Relaxed surfaces of Sb3Te2 (P-3m1)

Miller indices refer to the conventional cell with roughly a = 4.3 Å, c = 59.2 Å. A slab's termination, or an adsorbate's site, needn't be the most stable one. Unless it was free, the lattice is the bulk crystal's, which may come from another functional.

A (0001) slab (18 Sb and 12 Te atoms), relaxed in r2SCAN:
30
Lattice="4.316 0 0 -2.158 3.7378 0 0 0 73.72" pbc="T T F"
Sb 0 2.492 7.137
Sb 0 0 8.668
Te 2.158 1.246 11.487
Sb 0 2.492 13.173
Te 0 0 15.155
Sb 2.158 1.246 17.128
Te 0 2.492 18.82
Sb 0 0 21.629
Sb 2.158 1.246 23.155
Te 0 2.492 25.96
Sb 0 0 27.649
Te 2.158 1.246 29.626
Sb 0 2.492 31.602
Te 0 0 33.292
Sb 2.158 1.246 36.097
Sb 0 2.492 37.623
Te 0 0 40.428
Sb 2.158 1.246 42.118
Te 0 2.492 44.094
Sb 0 0 46.071
Te 2.158 1.246 47.76
Sb 0 2.492 50.565
Sb 0 0 52.091
Te 2.158 1.246 54.9
Sb 0 2.492 56.592
Te 0 0 58.565
Sb 2.158 1.246 60.547
Te 0 2.492 62.233
Sb 0 0 65.052
Sb 2.158 1.246 66.583

A (0001) slab with H added as an adsorbate (1 H, 54 Sb and 36 Te atoms), relaxed in r2SCAN with the first 45 atoms held:
91
Lattice="0 7.4755 0 -6.474 3.7378 0 0 0 73.72" pbc="T T F"
Sb -4.316 2.492 5.887
Sb 0 2.492 5.887
Sb -2.158 6.23 5.887
Sb 0 0 7.418
Sb -2.158 3.738 7.418
Sb -4.316 7.476 7.418
Te -2.158 1.246 10.237
Te -4.316 4.984 10.237
Te 0 4.984 10.237
Sb -4.316 2.492 11.923
Sb 0 2.492 11.923
Sb -2.158 6.23 11.923
Te 0 0 13.905
Te -2.158 3.738 13.905
Te -4.316 7.476 13.905
Sb -2.158 1.246 15.878
Sb -4.316 4.984 15.878
Sb 0 4.984 15.878
Te -4.316 2.492 17.57
Te 0 2.492 17.57
Te -2.158 6.23 17.57
Sb 0 0 20.379
Sb -2.158 3.738 20.379
Sb -4.316 7.476 20.379
Sb -2.158 1.246 21.905
Sb -4.316 4.984 21.905
Sb 0 4.984 21.905
Te -4.316 2.492 24.71
Te 0 2.492 24.71
Te -2.158 6.23 24.71
Sb 0 0 26.399
Sb -2.158 3.738 26.399
Sb -4.316 7.476 26.399
Te -2.158 1.246 28.376
Te -4.316 4.984 28.376
Te 0 4.984 28.376
Sb -4.316 2.492 30.352
Sb 0 2.492 30.352
Sb -2.158 6.23 30.352
Te 0 0 32.042
Te -2.158 3.738 32.042
Te -4.316 7.476 32.042
Sb -2.158 1.246 34.847
Sb -4.316 4.984 34.847
Sb 0 4.984 34.847
Sb 0 2.491 36.374
Sb -2.158 6.229 36.374
Sb -4.316 9.966 36.374
Te -2.151 3.721 39.187
Te -4.309 7.459 39.187
Te -6.467 11.197 39.187
Sb -4.308 4.966 40.881
Sb -6.465 8.704 40.88
Sb -2.15 8.704 40.88
Te -6.466 6.21 42.852
Te -2.15 6.21 42.852
Te -4.307 9.947 42.852
Sb -2.147 3.717 44.833
Sb -4.304 7.454 44.833
Sb -6.463 11.191 44.833
Te -4.305 4.961 46.524
Te -6.462 8.699 46.524
Te -2.146 8.699 46.524
Sb -6.458 6.199 49.331
Sb -2.142 6.2 49.333
Sb -4.301 9.938 49.331
Sb -2.139 3.707 50.858
Sb -4.298 7.447 50.858
Sb -6.456 11.184 50.858
Te -4.262 4.97 53.641
Te -6.441 8.695 53.627
Te -2.125 8.696 53.627
Sb -4.228 2.485 55.345
Sb -6.396 6.241 55.345
Sb -2.084 6.227 55.31
Te -6.386 3.742 57.326
Te -2.119 3.698 57.288
Te -4.29 7.458 57.288
Sb -2.064 1.234 59.296
Sb -4.24 4.98 59.299
Sb -6.396 8.736 59.295
Te -4.249 2.487 60.947
Te -6.403 6.217 60.948
Te -1.978 6.285 61.148
Sb -0.192 7.312 63.542
Sb -2.207 3.673 63.74
Sb -4.35 7.386 63.742
Sb -0.059 4.934 65.168
Sb -2.184 8.617 65.168
Sb -4.089 5.061 65.453
H -2.807 5.797 66.376

A (0001) slab with H added as an adsorbate (1 H, 54 Sb and 36 Te atoms), relaxed in r2SCAN with the first 45 atoms held:
91
Lattice="0 7.4755 0 -6.474 3.7378 0 0 0 73.72" pbc="T T F"
Sb -4.316 2.492 5.887
Sb 0 2.492 5.887
Sb -2.158 6.23 5.887
Sb 0 0 7.418
Sb -2.158 3.738 7.418
Sb -4.316 7.476 7.418
Te -2.158 1.246 10.237
Te -4.316 4.984 10.237
Te 0 4.984 10.237
Sb -4.316 2.492 11.923
Sb 0 2.492 11.923
Sb -2.158 6.23 11.923
Te 0 0 13.905
Te -2.158 3.738 13.905
Te -4.316 7.476 13.905
Sb -2.158 1.246 15.878
Sb -4.316 4.984 15.878
Sb 0 4.984 15.878
Te -4.316 2.492 17.57
Te 0 2.492 17.57
Te -2.158 6.23 17.57
Sb 0 0 20.379
Sb -2.158 3.738 20.379
Sb -4.316 7.476 20.379
Sb -2.158 1.246 21.905
Sb -4.316 4.984 21.905
Sb 0 4.984 21.905
Te -4.316 2.492 24.71
Te 0 2.492 24.71
Te -2.158 6.23 24.71
Sb 0 0 26.399
Sb -2.158 3.738 26.399
Sb -4.316 7.476 26.399
Te -2.158 1.246 28.376
Te -4.316 4.984 28.376
Te 0 4.984 28.376
Sb -4.316 2.492 30.352
Sb 0 2.492 30.352
Sb -2.158 6.23 30.352
Te 0 0 32.042
Te -2.158 3.738 32.042
Te -4.316 7.476 32.042
Sb -2.158 1.246 34.847
Sb -4.316 4.984 34.847
Sb 0 4.984 34.847
Sb -4.316 2.492 36.375
Sb 0 2.492 36.375
Sb -2.158 6.23 36.375
Te 0 0 39.222
Te -2.158 3.738 39.222
Te -4.316 7.476 39.222
Sb -2.158 1.246 40.916
Sb -4.316 4.984 40.917
Sb 0 4.984 40.916
Te -4.316 2.492 42.887
Te 0 2.492 42.887
Te -2.158 6.229 42.887
Sb 0 0 44.867
Sb -2.158 3.738 44.867
Sb -4.316 7.476 44.867
Te -2.158 1.246 46.56
Te -4.316 4.984 46.559
Te 0 4.984 46.56
Sb -4.316 2.493 49.412
Sb 0.001 2.491 49.412
Sb -2.159 6.229 49.412
Sb -0.001 0 50.94
Sb -2.157 3.737 50.94
Sb -4.316 7.476 50.94
Te -2.158 1.246 53.769
Te -4.316 4.984 53.767
Te 0 4.984 53.769
Sb -4.316 2.492 55.464
Sb 0 2.492 55.464
Sb -2.158 6.229 55.464
Te -2.149 3.733 57.434
Te -4.316 7.486 57.434
Te -0.009 7.47 57.434
Sb -2.158 1.246 59.427
Sb -4.316 4.984 59.402
Sb 0 4.984 59.427
Te -4.316 2.522 61.107
Te -6.448 6.215 61.107
Te -2.184 6.215 61.107
Sb -1.729 3.49 64.494
Sb -0.429 7.228 64.494
Sb -4.316 7.971 64.494
Sb -4.316 4.984 64.952
Sb -2.158 1.246 66.231
Sb 0 4.984 66.231
H -4.316 4.984 66.67

A (0001) slab (54 Sb and 36 Te atoms), relaxed in r2SCAN with the first 45 atoms held:
90
Lattice="0 7.4755 0 -6.474 3.7378 0 0 0 73.72" pbc="T T F"
Sb -4.316 2.492 5.887
Sb 0 2.492 5.887
Sb -2.158 6.23 5.887
Sb 0 0 7.418
Sb -2.158 3.738 7.418
Sb -4.316 7.476 7.418
Te -2.158 1.246 10.237
Te -4.316 4.984 10.237
Te 0 4.984 10.237
Sb -4.316 2.492 11.923
Sb 0 2.492 11.923
Sb -2.158 6.23 11.923
Te 0 0 13.905
Te -2.158 3.738 13.905
Te -4.316 7.476 13.905
Sb -2.158 1.246 15.878
Sb -4.316 4.984 15.878
Sb 0 4.984 15.878
Te -4.316 2.492 17.57
Te 0 2.492 17.57
Te -2.158 6.23 17.57
Sb 0 0 20.379
Sb -2.158 3.738 20.379
Sb -4.316 7.476 20.379
Sb -2.158 1.246 21.905
Sb -4.316 4.984 21.905
Sb 0 4.984 21.905
Te -4.316 2.492 24.71
Te 0 2.492 24.71
Te -2.158 6.23 24.71
Sb 0 0 26.399
Sb -2.158 3.738 26.399
Sb -4.316 7.476 26.399
Te -2.158 1.246 28.376
Te -4.316 4.984 28.376
Te 0 4.984 28.376
Sb -4.316 2.492 30.352
Sb 0 2.492 30.352
Sb -2.158 6.23 30.352
Te 0 0 32.042
Te -2.158 3.738 32.042
Te -4.316 7.476 32.042
Sb -2.158 1.246 34.847
Sb -4.316 4.984 34.847
Sb 0 4.984 34.847
Sb -4.316 2.492 36.373
Sb 0 2.492 36.373
Sb -2.158 6.229 36.373
Te -2.153 3.732 39.161
Te -4.311 7.469 39.161
Te -6.469 11.207 39.161
Sb -4.311 4.977 40.852
Sb -6.469 8.715 40.852
Sb -2.153 8.715 40.852
Te -6.469 6.223 42.825
Te -2.153 6.223 42.825
Te -4.311 9.961 42.825
Sb -2.153 3.731 44.799
Sb -4.311 7.468 44.799
Sb -6.469 11.206 44.799
Te -4.31 4.976 46.491
Te -6.468 8.714 46.49
Te -2.152 8.714 46.491
Sb -6.465 6.218 49.28
Sb -2.149 6.218 49.279
Sb -4.307 9.956 49.28
Sb -2.149 3.726 50.806
Sb -4.307 7.464 50.806
Sb -6.465 11.201 50.806
Te -4.303 4.969 53.589
Te -6.461 8.707 53.589
Te -2.145 8.707 53.589
Sb -6.46 6.215 55.282
Sb -2.144 6.216 55.282
Sb -4.303 9.954 55.282
Te -2.145 3.724 57.253
Te -4.302 7.461 57.253
Te -6.461 11.198 57.252
Sb -4.302 4.97 59.229
Sb -6.461 8.707 59.23
Sb -2.145 8.708 59.23
Te -6.46 6.215 60.92
Te -2.144 6.215 60.92
Te -4.302 9.953 60.92
Sb -2.143 3.723 63.719
Sb -4.301 7.462 63.719
Sb -6.459 11.199 63.719
Sb -4.301 4.97 65.249
Sb -6.459 8.707 65.249
Sb -2.143 8.707 65.249

A (0001) slab with O2H added as an adsorbate (1 H, 2 O, 54 Sb and 36 Te atoms), relaxed in r2SCAN with the first 45 atoms held:
93
Lattice="0 7.4755 0 -6.474 3.7378 0 0 0 73.72" pbc="T T F"
Sb -4.316 2.492 5.887
Sb 0 2.492 5.887
Sb -2.158 6.23 5.887
Sb 0 0 7.418
Sb -2.158 3.738 7.418
Sb -4.316 7.476 7.418
Te -2.158 1.246 10.237
Te -4.316 4.984 10.237
Te 0 4.984 10.237
Sb -4.316 2.492 11.923
Sb 0 2.492 11.923
Sb -2.158 6.23 11.923
Te 0 0 13.905
Te -2.158 3.738 13.905
Te -4.316 7.476 13.905
Sb -2.158 1.246 15.878
Sb -4.316 4.984 15.878
Sb 0 4.984 15.878
Te -4.316 2.492 17.57
Te 0 2.492 17.57
Te -2.158 6.23 17.57
Sb 0 0 20.379
Sb -2.158 3.738 20.379
Sb -4.316 7.476 20.379
Sb -2.158 1.246 21.905
Sb -4.316 4.984 21.905
Sb 0 4.984 21.905
Te -4.316 2.492 24.71
Te 0 2.492 24.71
Te -2.158 6.23 24.71
Sb 0 0 26.399
Sb -2.158 3.738 26.399
Sb -4.316 7.476 26.399
Te -2.158 1.246 28.376
Te -4.316 4.984 28.376
Te 0 4.984 28.376
Sb -4.316 2.492 30.352
Sb 0 2.492 30.352
Sb -2.158 6.23 30.352
Te 0 0 32.042
Te -2.158 3.738 32.042
Te -4.316 7.476 32.042
Sb -2.158 1.246 34.847
Sb -4.316 4.984 34.847
Sb 0 4.984 34.847
Sb -4.316 2.492 36.374
Sb 0 2.492 36.374
Sb -2.158 6.23 36.374
Te 0 0.004 39.173
Te -2.158 3.742 39.173
Te -4.316 7.48 39.173
Sb -2.16 1.251 40.868
Sb -4.317 4.989 40.868
Sb -0.001 4.989 40.868
Te -4.316 2.497 42.838
Te 0 2.496 42.838
Te -2.158 6.234 42.838
Sb -0.001 0.006 44.819
Sb -2.159 3.745 44.819
Sb -4.317 7.482 44.819
Te -2.158 1.252 46.51
Te -4.316 4.99 46.51
Te 0 4.99 46.51
Sb -4.313 2.5 49.313
Sb -6.472 6.238 49.314
Sb -2.156 6.237 49.314
Sb -6.472 3.746 50.84
Sb -2.158 3.746 50.84
Sb -4.314 7.485 50.839
Te -2.156 1.255 53.591
Te -4.318 4.995 53.592
Te -0.012 5.002 53.598
Sb -4.347 2.53 55.305
Sb -0.038 2.516 55.301
Sb -2.183 6.256 55.291
Te -6.469 3.752 57.248
Te -2.161 3.744 57.252
Te -4.347 7.505 57.278
Sb -4.34 5.029 59.262
Sb -0.035 5.018 59.267
Sb -2.199 8.741 59.261
Te -4.335 2.512 60.924
Te -0.018 2.523 60.92
Te -2.256 6.297 61.047
Sb -2.053 3.689 63.637
Sb -4.124 7.384 63.583
Sb -6.369 3.695 63.665
Sb -4.185 4.954 65.124
Sb -2.066 8.664 65.141
Sb -0.06 5.028 65.284
O -1.443 6.096 66.478
O -1.857 5.231 67.58
H -1.386 5.651 68.313
